Relaxed point defects in NbTiMn2Si2 (Pmn21)

Each is one defect in a periodic cell, named by the atoms that it adds and removes. Nearby atoms may have rearranged, and its site needn't be the most stable one. Unless it was free, the lattice is the bulk crystal's, which may come from another functional.

One Ti vacancy (Mn16Nb8Si16Ti7, net moment 37 μB), relaxed in r2SCAN:
47
Lattice="7.0409 6.3483 0 7.0409 -6.3483 0 0 -6.3483 -7.5452" pbc="T T T"
Mn 1.775 -5.619 -7.059
Mn 5.289 -5.61 -7.064
Mn 8.805 -5.611 -7.046
Mn 12.337 -5.588 -7.044
Si 5.291 -3.236 -6.571
Si 8.799 -3.23 -6.578
Si 5.293 -9.572 -6.536
Si 8.806 -9.605 -6.545
Nb 3.533 -7.706 -6.201
Nb 7.065 -7.697 -6.19
Nb 10.571 -7.693 -6.222
Nb 7.048 -1.323 -6.237
Ti 3.53 -4.505 -5.085
Ti 7.053 -4.507 -5.097
Ti 10.538 -4.534 -5.11
Mn 7.078 1.838 -5.064
Si 5.289 -6.404 -4.749
Si 8.82 -6.385 -4.735
Si 5.299 -0.016 -4.73
Si 8.789 -0.028 -4.749
Mn 1.758 -2.451 -4.253
Mn 5.292 -2.442 -4.255
Mn 8.835 -2.447 -4.256
Mn 7.06 -7.058 -3.295
Mn 3.508 -0.734 -3.283
Mn 7.067 -0.709 -3.269
Mn 10.549 -0.697 -3.285
Si 10.691 -3.066 -2.901
Si 6.927 3.285 -2.93
Si 3.52 -3.098 -2.817
Si 7.066 -3.091 -2.824
Nb 5.288 -4.981 -2.472
Nb 8.851 -4.947 -2.447
Nb 5.295 1.325 -2.429
Nb 8.763 1.399 -2.44
Ti 1.74 -1.822 -1.344
Ti 5.286 -1.829 -1.326
Ti 8.842 -1.824 -1.321
Ti 12.338 -1.797 -1.297
Si 7.055 -6.259 -0.987
Si 3.523 0.044 -0.959
Si 10.566 0.086 -0.959
Si 7.058 0.034 -0.941
Mn 7.048 -3.842 -0.488
Mn 3.529 2.488 -0.505
Mn 7.046 2.485 -0.511
Mn 10.572 2.494 -0.492

One Nb vacancy (Mn16Nb7Si16Ti8, net moment 36.5 μB), relaxed in r2SCAN:
47
Lattice="7.0409 6.3483 0 7.0409 -6.3483 0 0 -6.3483 -7.5452" pbc="T T T"
Mn 1.746 -5.598 -7.059
Mn 5.279 -5.617 -7.069
Mn 12.301 -5.608 -7.061
Si 5.312 -9.563 -6.563
Si 8.758 -9.548 -6.585
Si 8.794 -3.251 -6.573
Si 5.257 -3.239 -6.584
Mn 7.016 -7.673 -6.278
Nb 3.512 -7.686 -6.233
Nb 10.574 -7.708 -6.212
Nb 7.03 -1.338 -6.227
Ti 3.498 -4.519 -5.101
Ti 7.002 -4.504 -5.124
Ti 10.574 -4.528 -5.12
Ti 7.039 1.843 -5.077
Si 5.288 -6.412 -4.784
Si 8.778 -6.389 -4.81
Si 8.79 -0.053 -4.741
Si 5.284 -0.042 -4.738
Mn 5.265 -2.454 -4.275
Mn 8.797 -2.468 -4.252
Mn 12.325 -2.45 -4.275
Mn 1.735 -2.43 -4.286
Mn 7.039 -7.046 -3.297
Mn 3.492 -0.699 -3.29
Mn 7.032 -0.718 -3.254
Mn 10.569 -0.71 -3.273
Si 3.5 -3.075 -2.827
Si 7.019 -3.117 -2.83
Si 10.579 -3.113 -2.828
Si 7.03 3.275 -2.796
Nb 5.244 -4.999 -2.459
Nb 8.791 -5.001 -2.468
Nb 8.783 1.371 -2.471
Nb 5.298 1.353 -2.434
Ti 8.807 -1.855 -1.37
Ti 1.753 -1.806 -1.309
Ti 5.307 -1.781 -1.343
Ti 12.273 -1.781 -1.326
Si 7.022 -6.283 -0.965
Si 3.512 0.063 -0.964
Si 7.143 0.112 -0.859
Si 10.445 0.1 -0.891
Mn 7.02 -3.868 -0.508
Mn 3.502 2.477 -0.492
Mn 7.032 2.486 -0.476
Mn 10.578 2.504 -0.486

One Mn vacancy (Mn15Nb8Si16Ti8, net moment 33.8 μB), relaxed in r2SCAN:
47
Lattice="7.0409 6.3483 0 7.0409 -6.3483 0 0 -6.3483 -7.5452" pbc="T T T"
Mn 5.28 -5.628 -7.055
Mn 8.801 -5.628 -7.055
Mn 1.772 -5.614 -7.042
Mn 12.31 -5.614 -7.042
Si 5.392 -3.266 -6.652
Si 8.69 -3.266 -6.652
Si 5.268 -9.59 -6.584
Si 8.814 -9.59 -6.584
Nb 3.485 -7.726 -6.208
Nb 7.041 -7.699 -6.23
Nb 10.597 -7.726 -6.208
Nb 7.041 -1.315 -6.203
Ti 3.542 -4.515 -5.1
Ti 10.54 -4.515 -5.1
Ti 7.041 1.839 -5.099
Ti 7.041 -4.536 -5.05
Si 5.276 -6.415 -4.732
Si 8.805 -6.415 -4.732
Si 5.273 -0.029 -4.721
Si 8.808 -0.029 -4.721
Mn 1.76 -2.478 -4.259
Mn 5.283 -2.468 -4.269
Mn 8.798 -2.468 -4.269
Mn 12.322 -2.478 -4.259
Mn 7.041 -7.097 -3.267
Mn 3.524 -0.725 -3.268
Mn 7.041 -0.728 -3.291
Mn 10.558 -0.725 -3.268
Si 3.528 -3.104 -2.797
Si 7.041 -3.097 -2.789
Si 10.554 -3.104 -2.797
Si 7.041 3.219 -2.778
Nb 5.283 -4.998 -2.447
Nb 8.798 -4.998 -2.447
Nb 5.273 1.354 -2.428
Nb 8.808 1.354 -2.428
Ti 1.78 -1.804 -1.332
Ti 5.275 -1.828 -1.314
Ti 8.807 -1.828 -1.314
Ti 12.302 -1.804 -1.332
Si 7.041 -6.301 -0.95
Si 3.51 0.054 -0.958
Si 7.041 0.06 -0.978
Si 10.572 0.054 -0.958
Mn 7.041 -3.883 -0.477
Mn 3.545 2.47 -0.477
Mn 10.537 2.47 -0.477

One Si vacancy (Mn16Nb8Si15Ti8, net moment 37 μB), relaxed in r2SCAN:
47
Lattice="7.0409 6.3483 0 7.0409 -6.3483 0 0 -6.3483 -7.5452" pbc="T T T"
Mn 5.283 -5.619 -7.067
Mn 8.799 -5.619 -7.067
Mn 1.781 -5.611 -7.042
Mn 12.301 -5.611 -7.042
Si 5.271 -9.59 -6.581
Si 8.81 -9.59 -6.581
Si 5.279 -3.244 -6.571
Si 8.802 -3.244 -6.571
Nb 3.528 -7.708 -6.208
Nb 7.041 -7.695 -6.224
Nb 10.553 -7.708 -6.208
Nb 7.041 -1.362 -6.226
Ti 7.041 1.739 -5.202
Ti 3.514 -4.528 -5.087
Ti 7.041 -4.505 -5.096
Ti 10.567 -4.528 -5.087
Si 5.285 -6.394 -4.744
Si 8.797 -6.394 -4.744
Si 5.269 -0.07 -4.741
Si 8.813 -0.07 -4.741
Mn 5.263 -2.463 -4.249
Mn 8.819 -2.463 -4.249
Mn 1.512 -2.554 -4.145
Mn 12.57 -2.554 -4.145
Mn 3.496 -0.72 -3.271
Mn 7.041 -0.701 -3.295
Mn 10.585 -0.72 -3.271
Mn 7.041 -6.97 -3.225
Si 3.485 -3.095 -2.812
Si 7.041 -3.076 -2.811
Si 10.597 -3.095 -2.812
Nb 5.245 1.315 -2.455
Nb 8.837 1.315 -2.455
Nb 5.283 -4.969 -2.441
Nb 8.799 -4.969 -2.441
Ti 1.764 -1.787 -1.314
Ti 5.272 -1.83 -1.321
Ti 8.809 -1.83 -1.321
Ti 12.318 -1.787 -1.314
Si 3.512 0.049 -0.953
Si 10.569 0.049 -0.953
Si 7.041 0.051 -0.992
Si 7.041 -6.27 -0.914
Mn 7.041 2.52 -0.611
Mn 7.041 -3.863 -0.493
Mn 3.537 2.465 -0.497
Mn 10.545 2.465 -0.497
